Relaxed structures: R-3m PtCoO2(0001) on C2/m In2Ge2O7(110)

12 cells of PtCoO2(0001) on 3 of In2Ge2O7(110), with [1-210] along [1-10]; the film is strained by +2.5% and −3.7% in the plane and +0.5% along its normal. The learned potential PET-MAD placed the film on the substrate, for up to three pairs of terminations. DFT then relaxed up to 6 Å on each side of the interface, with the rest of the substrate held and the rest of the film rigid, and the same atoms of each slab alone.

The interface (24 Co, 24 Ge, 24 In, 132 O and 24 Pt atoms), relaxed in r2SCAN+rVV10:
228
Lattice="-0.714 5.485 0 -14.8155 0 0 0 0 46.08" pbc="T T F"
O -14.989 2.613 7.079
O -10.051 2.613 7.079
O -5.112 2.613 7.079
O -11.846 0.142 7.339
O -6.907 0.142 7.339
O -1.969 0.142 7.339
In -13.558 3.894 7.86
In -8.619 3.894 7.86
In -3.681 3.894 7.86
Ge -11.021 1.515 8.06
Ge -6.083 1.515 8.06
Ge -1.144 1.515 8.06
O -12.19 2.593 8.885
O -7.251 2.593 8.885
O -2.313 2.593 8.885
O -14.847 0.961 9.295
O -9.908 0.961 9.295
O -4.97 0.961 9.295
O -14.202 4.074 9.832
O -9.264 4.074 9.832
O -4.325 4.074 9.832
Ge -15.125 5.358 10.583
Ge -10.187 5.358 10.583
Ge -5.248 5.358 10.583
In -12.749 2.867 10.955
In -7.81 2.867 10.955
In -2.872 2.867 10.955
O -11.592 4.682 11.383
O -6.653 4.682 11.383
O -1.715 4.682 11.383
O -13.474 0.969 11.583
O -8.535 0.969 11.583
O -3.597 0.969 11.583
O -11.312 2.071 12.467
O -6.374 2.071 12.467
O -1.435 2.071 12.467
O -13.949 3.906 12.452
O -9.011 3.906 12.452
O -4.072 3.906 12.452
In -12.019 0.142 12.993
In -7.081 0.142 12.993
In -2.142 0.142 12.993
Ge -10.341 3.225 13.369
Ge -5.402 3.225 13.369
Ge -0.464 3.225 13.369
O -11.312 4.422 14.212
O -6.374 4.422 14.212
O -1.435 4.422 14.212
O -14.488 2.309 14.602
O -9.55 2.309 14.602
O -4.611 2.309 14.602
O -12.726 0.197 14.993
O -7.787 0.197 14.993
O -2.849 0.197 14.993
Ge -13.697 1.394 15.836
Ge -8.759 1.394 15.836
Ge -3.82 1.394 15.836
In -12.019 4.477 16.211
In -7.081 4.477 16.211
In -2.142 4.477 16.211
O -12.726 2.547 16.738
O -7.787 2.547 16.738
O -2.849 2.547 16.738
O -10.089 0.713 16.753
O -5.151 0.713 16.753
O -0.212 0.713 16.753
O -12.521 0.009 17.702
O -7.582 0.009 17.702
O -2.644 0.009 17.702
O -10.598 3.659 17.717
O -5.66 3.659 17.717
O -0.721 3.659 17.717
In -11.305 1.73 18.243
In -6.367 1.73 18.243
In -1.428 1.73 18.243
Ge -14.565 4.813 18.619
Ge -9.627 4.813 18.619
Ge -4.688 4.813 18.619
O -14.823 0.525 19.462
O -9.884 0.525 19.462
O -4.946 0.525 19.462
O -13.774 3.897 19.852
O -8.836 3.897 19.852
O -3.897 3.897 19.852
O -12.012 1.784 20.243
O -7.073 1.784 20.243
O -2.135 1.784 20.243
Ge -12.983 2.982 21.086
Ge -8.045 2.982 21.086
Ge -3.106 2.982 21.086
In -10.591 0.58 21.462
In -5.652 0.58 21.462
In -0.714 0.58 21.462
O -14.313 2.301 22.003
O -9.375 2.301 22.003
O -4.437 2.301 22.003
O -12.012 4.135 21.988
O -7.073 4.135 21.988
O -2.135 4.135 21.988
O -11.855 1.654 22.844
O -1.934 1.603 22.949
O -4.949 5.244 22.89
O -9.885 5.255 22.922
O -6.839 1.52 23.057
O -14.749 5.232 23.112
In -10.588 3.327 23.451
In -5.605 3.3 23.462
In -0.719 3.304 23.513
Ge -3.238 0.843 23.848
Ge -8.236 0.886 23.907
Ge -13.05 0.961 23.922
O -14.111 2.095 24.733
O -9.227 2.104 24.714
O -4.179 2.003 24.757
O -3.113 5.126 24.77
O -11.811 0.425 25.086
O -8.47 5.273 25.182
O -11.576 3.273 25.342
O -6.317 3.335 25.407
O -1.314 3.431 25.565
Ge -7.429 4.391 26.244
Ge -12.235 4.632 26.234
Ge -2.378 4.64 26.263
In -10.21 2.087 26.605
In -4.922 2.182 26.732
In -14.676 2.412 26.766
O -0.9 0.488 27.095
O -13.752 4.525 27.089
O -5.758 0.052 27.152
O -8.47 3.358 27.197
O -3.759 4.077 27.167
O -10.855 5.115 27.189
Pt -0.834 0.501 29.137
Pt -3.39 1.507 29.053
Pt -10.736 1.897 29.102
Pt -13.444 2.145 29.051
Pt -5.889 2.538 29.125
Pt -1.149 3.227 29.068
Pt -13.732 4.897 29.112
Pt -8.13 0.775 29.205
Pt -8.473 3.466 29.2
Pt -3.702 4.22 29.169
Pt -11.047 4.657 29.16
Pt -6.318 5.303 29.169
O -13.722 5.182 31.135
O -0.775 0.616 31.157
O -8.171 0.692 31.234
O -10.777 1.605 31.22
O -3.342 1.56 31.238
O -13.338 2.452 31.218
O -8.524 3.431 31.198
O -1.131 3.365 31.246
O -3.708 4.294 31.185
O -11.121 4.351 31.162
O -6.285 5.237 31.182
O -5.955 2.496 31.264
Co -9.78 0.347 32.173
Co -2.354 0.314 32.166
Co -12.353 1.233 32.168
Co -4.937 1.248 32.187
Co -14.932 2.13 32.167
Co -7.532 2.183 32.198
Co -10.134 3.087 32.168
Co -2.707 3.054 32.187
Co -12.718 3.968 32.15
Co -5.302 3.985 32.182
Co -15.302 4.867 32.159
Co -7.886 4.918 32.171
O -13.937 0.881 33.143
O -11.719 2.739 33.149
O -14.297 3.632 33.146
O -9.479 4.587 33.145
O -12.069 5.47 33.146
O -6.539 0.921 33.158
O -9.144 1.844 33.155
O -1.712 1.803 33.153
O -4.312 2.74 33.162
O -6.896 3.679 33.161
O -2.065 4.56 33.155
O -4.647 5.481 33.152
Pt -13.949 0.911 35.158
Pt -6.541 0.911 35.158
Pt -9.129 1.825 35.158
Pt -1.722 1.825 35.158
Pt -11.718 2.74 35.158
Pt -4.31 2.74 35.158
Pt -14.306 3.654 35.158
Pt -6.898 3.654 35.158
Pt -9.486 4.568 35.158
Pt -2.079 4.568 35.158
Pt -12.075 5.482 35.158
Pt -4.667 5.482 35.158
O -13.955 0.909 37.129
O -6.548 0.909 37.129
O -9.136 1.823 37.129
O -1.728 1.823 37.129
O -11.724 2.737 37.129
O -4.316 2.737 37.129
O -14.312 3.651 37.129
O -6.905 3.651 37.129
O -9.493 4.565 37.129
O -2.085 4.565 37.129
O -12.081 5.479 37.129
O -4.673 5.479 37.129
Co -8.136 0.576 38.137
Co -0.729 0.576 38.137
Co -10.725 1.49 38.137
Co -3.317 1.49 38.137
Co -13.313 2.405 38.137
Co -5.905 2.405 38.137
Co -8.493 3.319 38.137
Co -1.086 3.319 38.137
Co -11.082 4.233 38.137
Co -3.674 4.233 38.137
Co -13.67 5.147 38.137
Co -6.262 5.147 38.137
O -9.731 0.255 39.018
O -2.323 0.255 39.018
O -12.319 1.169 39.018
O -4.912 1.169 39.018
O -14.908 2.083 39.018
O -7.5 2.083 39.018
O -10.088 2.997 39.018
O -2.68 2.997 39.018
O -12.676 3.911 39.018
O -5.269 3.911 39.018
O -15.264 4.825 39.018
O -7.857 4.825 39.018

The strained slab of R-3m PtCoO2(0001) alone (24 Co, 48 O and 24 Pt atoms), relaxed in r2SCAN+rVV10:
96
Lattice="-0.714 5.485 0 -14.8155 0 0 0 0 23.04" pbc="T T F"
Pt -8.136 0.625 6.591
Pt -0.728 0.625 6.591
Pt -10.724 1.539 6.591
Pt -3.316 1.539 6.591
Pt -13.312 2.453 6.591
Pt -5.905 2.453 6.591
Pt -8.493 3.367 6.591
Pt -1.085 3.367 6.591
Pt -11.081 4.281 6.591
Pt -3.673 4.281 6.591
Pt -13.669 5.195 6.591
Pt -6.262 5.195 6.591
O -8.155 0.649 8.645
O -0.748 0.649 8.645
O -10.744 1.564 8.645
O -3.336 1.563 8.645
O -13.331 2.477 8.645
O -5.925 2.478 8.645
O -8.512 3.392 8.645
O -1.105 3.392 8.645
O -11.101 4.306 8.645
O -3.692 4.306 8.645
O -13.688 5.22 8.645
O -6.282 5.22 8.645
Co -9.746 0.319 9.617
Co -2.339 0.319 9.618
Co -12.335 1.233 9.618
Co -4.927 1.233 9.618
Co -14.923 2.147 9.617
Co -7.515 2.147 9.618
Co -10.103 3.062 9.618
Co -2.696 3.061 9.618
Co -12.692 3.975 9.618
Co -5.284 3.976 9.617
Co -15.28 4.89 9.618
Co -7.872 4.889 9.618
O -13.926 0.903 10.6
O -6.517 0.903 10.6
O -9.106 1.817 10.6
O -1.697 1.817 10.6
O -11.694 2.731 10.6
O -4.287 2.732 10.6
O -14.283 3.645 10.6
O -6.874 3.645 10.6
O -9.463 4.56 10.6
O -2.055 4.56 10.6
O -12.05 5.474 10.6
O -4.644 5.474 10.6
Pt -13.93 0.904 12.607
Pt -6.522 0.904 12.607
Pt -9.111 1.819 12.607
Pt -1.703 1.819 12.607
Pt -11.699 2.733 12.607
Pt -4.291 2.733 12.607
Pt -14.287 3.647 12.607
Pt -6.879 3.647 12.607
Pt -9.468 4.561 12.607
Pt -2.06 4.561 12.607
Pt -12.056 5.475 12.607
Pt -4.648 5.475 12.607
O -13.937 0.902 14.578
O -6.529 0.902 14.578
O -9.117 1.816 14.578
O -1.709 1.816 14.578
O -11.705 2.73 14.578
O -4.298 2.73 14.578
O -14.294 3.644 14.578
O -6.886 3.644 14.578
O -9.474 4.559 14.578
O -2.066 4.559 14.578
O -12.062 5.473 14.578
O -4.655 5.473 14.578
Co -8.118 0.57 15.585
Co -0.71 0.57 15.585
Co -10.706 1.484 15.585
Co -3.298 1.484 15.585
Co -13.294 2.398 15.585
Co -5.886 2.398 15.585
Co -8.475 3.312 15.585
Co -1.067 3.312 15.585
Co -11.063 4.226 15.585
Co -3.655 4.226 15.585
Co -13.651 5.14 15.585
Co -6.243 5.14 15.585
O -9.712 0.248 16.467
O -2.305 0.248 16.467
O -12.301 1.162 16.467
O -4.893 1.162 16.467
O -14.889 2.076 16.467
O -7.481 2.076 16.467
O -10.069 2.99 16.467
O -2.662 2.99 16.467
O -12.658 3.904 16.467
O -5.25 3.904 16.467
O -15.246 4.819 16.467
O -7.838 4.819 16.467
